Relaxed structures: P63/mmc Ru(10-10) on P63/mmc BN(0001)

5 cells of Ru(10-10) on 10 of BN(0001), with [2-42-3] along [5-4-10]; the film is strained by −1.4% and −4.5% in the plane and +2.1% along its normal. The learned potential PET-MAD placed the film on the substrate, for up to three pairs of terminations. DFT then relaxed up to 6 Å on each side of the interface, with the rest of the substrate held and the rest of the film rigid, and the same atoms of each slab alone.

The interface (B60N60Ru50), relaxed in r2SCAN+rVV10:
170
Lattice="-1.2511 6.5011 0 -7.5069 -4.3341 0 0 0 43.2" pbc="T T F"
B -7.49 -2.889 6.907
N -7.49 -1.444 6.906
N -4.988 -1.444 6.906
B -6.239 -0.722 6.907
B -3.737 -0.722 6.907
N -6.239 0.723 6.906
N -3.737 0.723 6.906
N -1.235 0.723 6.906
B -7.49 1.445 6.907
B -4.988 1.445 6.907
B -2.486 1.445 6.907
N -7.49 2.89 6.906
N -4.988 2.89 6.906
N -2.486 2.89 6.906
B -6.239 3.612 6.907
B -3.737 3.612 6.907
B -1.235 3.612 6.907
N -3.737 5.057 6.906
N -1.235 5.057 6.906
B -2.486 5.779 6.907
N -7.517 -2.898 10.229
B -7.516 -1.454 10.229
B -5.014 -1.454 10.229
N -6.266 -0.731 10.229
N -3.763 -0.732 10.229
B -6.265 0.713 10.229
B -3.763 0.713 10.229
B -1.261 0.713 10.229
N -7.517 1.436 10.229
N -5.014 1.436 10.229
N -2.512 1.436 10.229
B -7.516 2.88 10.229
B -5.014 2.88 10.229
B -2.512 2.88 10.229
N -6.266 3.603 10.229
N -3.763 3.603 10.229
N -1.261 3.603 10.229
B -3.763 5.047 10.229
B -1.261 5.047 10.229
N -2.512 5.77 10.229
N -6.256 -3.612 13.598
B -7.507 -2.889 13.598
B -5.005 -2.889 13.598
N -7.507 -1.445 13.598
N -5.005 -1.445 13.598
N -2.502 -1.445 13.598
B -6.256 -0.722 13.598
B -3.753 -0.722 13.598
B -1.251 -0.722 13.598
N -6.256 0.722 13.598
N -3.753 0.722 13.598
N -1.251 0.722 13.598
B -7.507 1.445 13.598
B -5.005 1.445 13.598
B -2.502 1.445 13.598
N -5.005 2.889 13.598
N -2.502 2.889 13.598
B -3.753 3.612 13.598
B -1.251 3.612 13.598
N -1.251 5.056 13.598
B -6.256 -3.612 16.834
N -7.507 -2.889 16.834
N -5.005 -2.889 16.834
B -7.507 -1.445 16.834
B -5.005 -1.445 16.834
B -2.502 -1.445 16.834
N -6.256 -0.722 16.834
N -3.753 -0.722 16.834
N -1.251 -0.722 16.834
B -6.256 0.722 16.834
B -3.753 0.722 16.834
B -1.251 0.722 16.834
N -7.507 1.445 16.834
N -5.005 1.445 16.834
N -2.502 1.445 16.834
B -5.005 2.889 16.834
B -2.502 2.889 16.834
N -3.753 3.612 16.834
N -1.251 3.612 16.834
B -1.251 5.056 16.834
N -6.277 -3.618 20.11
B -7.528 -2.895 20.128
B -5.026 -2.896 20.1
N -7.529 -1.45 20.125
N -5.025 -1.451 20.097
N -2.523 -1.451 20.119
B -6.277 -0.729 20.107
B -3.774 -0.728 20.108
B -1.272 -0.729 20.13
N -6.276 0.716 20.101
N -3.775 0.717 20.109
N -1.272 0.716 20.14
B -7.527 1.439 20.117
B -5.026 1.441 20.102
B -2.524 1.437 20.126
N -5.024 2.886 20.101
N -2.522 2.882 20.135
B -3.772 3.606 20.118
B -1.272 3.607 20.131
N -1.272 5.051 20.134
N -5.024 -2.873 23.223
B -5.017 -1.424 23.242
N -5.028 1.463 23.23
B -6.28 -3.601 23.32
N -6.271 -0.706 23.277
N -3.764 -0.706 23.275
B -6.28 0.741 23.267
N -7.531 1.46 23.332
B -5.019 2.907 23.267
N -7.53 -2.88 23.437
B -3.789 0.732 23.402
N -3.764 3.631 23.378
B -7.505 -1.437 23.512
B -2.536 -1.432 23.481
N -2.545 1.462 23.641
B -2.535 2.913 23.622
N -1.282 -0.707 23.707
B -1.266 0.75 23.669
N -1.252 3.624 23.7
B -1.246 5.086 23.673
Ru -8.07 -0.283 26.031
Ru -6.015 -1.97 26.149
Ru -1.279 -0.657 26.057
Ru -3.261 1.104 26.091
Ru -5.297 2.795 26.159
Ru -3.651 -1.312 26.913
Ru -5.674 0.408 26.904
Ru -0.897 1.697 26.935
Ru -7.666 2.128 26.917
Ru -2.905 3.464 26.93
Ru -7.035 -1.1 28.445
Ru -2.281 0.191 28.443
Ru -4.287 1.921 28.432
Ru -1.531 4.969 28.447
Ru -5.036 -2.837 28.452
Ru -7.416 -3.485 29.262
Ru -4.654 -0.454 29.269
Ru -6.663 1.28 29.269
Ru -1.905 2.582 29.261
Ru -3.903 4.311 29.259
Ru -6.036 -1.97 30.839
Ru -1.282 -0.671 30.835
Ru -8.037 -0.238 30.838
Ru -3.285 1.065 30.839
Ru -5.285 2.799 30.842
Ru -3.659 -1.32 31.666
Ru -5.661 0.414 31.666
Ru -0.907 1.714 31.666
Ru -7.663 2.148 31.666
Ru -2.909 3.448 31.666
Ru -5.034 -2.839 33.241
Ru -7.035 -1.105 33.241
Ru -2.281 0.195 33.241
Ru -4.283 1.929 33.241
Ru -1.53 4.963 33.241
Ru -7.41 -3.49 34.044
Ru -4.657 -0.456 34.044
Ru -6.659 1.277 34.044
Ru -1.905 2.577 34.044
Ru -3.906 4.311 34.044
Ru -6.035 -1.972 35.581
Ru -1.281 -0.671 35.581
Ru -8.037 -0.238 35.581
Ru -3.283 1.062 35.581
Ru -5.284 2.796 35.581
Ru -3.658 -1.324 36.328
Ru -5.66 0.41 36.328
Ru -0.905 1.71 36.328
Ru -7.661 2.143 36.328
Ru -2.907 3.444 36.328

The strained slab of P63/mmc Ru(10-10) alone (Ru50), relaxed in r2SCAN+rVV10:
50
Lattice="-1.2511 6.5011 0 -7.5069 -4.3341 0 0 0 24" pbc="T T F"
Ru -6.058 -1.958 6.861
Ru -1.304 -0.658 6.861
Ru -8.06 -0.224 6.861
Ru -3.305 1.076 6.861
Ru -5.307 2.81 6.861
Ru -3.681 -1.308 7.643
Ru -5.682 0.426 7.643
Ru -0.928 1.726 7.643
Ru -7.684 2.16 7.643
Ru -2.93 3.46 7.643
Ru -5.057 -2.825 9.189
Ru -7.059 -1.091 9.189
Ru -2.304 0.209 9.189
Ru -4.306 1.943 9.189
Ru -1.554 4.977 9.189
Ru -7.434 -3.475 10.004
Ru -4.682 -0.441 10.004
Ru -6.683 1.293 10.004
Ru -1.929 2.593 10.004
Ru -3.931 4.327 10.004
Ru -6.058 -1.957 11.573
Ru -1.304 -0.657 11.573
Ru -8.06 -0.224 11.573
Ru -3.306 1.076 11.573
Ru -5.308 2.81 11.573
Ru -3.681 -1.307 12.404
Ru -5.683 0.427 12.404
Ru -0.929 1.727 12.404
Ru -7.685 2.16 12.404
Ru -2.931 3.461 12.404
Ru -5.056 -2.826 13.978
Ru -7.058 -1.092 13.978
Ru -2.303 0.208 13.978
Ru -4.305 1.941 13.978
Ru -1.553 4.975 13.978
Ru -7.432 -3.478 14.782
Ru -4.679 -0.444 14.782
Ru -6.681 1.29 14.782
Ru -1.927 2.59 14.782
Ru -3.928 4.324 14.782
Ru -6.057 -1.959 16.319
Ru -1.303 -0.659 16.319
Ru -8.059 -0.225 16.319
Ru -3.305 1.075 16.319
Ru -5.306 2.808 16.319
Ru -3.68 -1.311 17.066
Ru -5.682 0.422 17.066
Ru -0.927 1.723 17.066
Ru -7.684 2.156 17.066
Ru -2.929 3.456 17.066
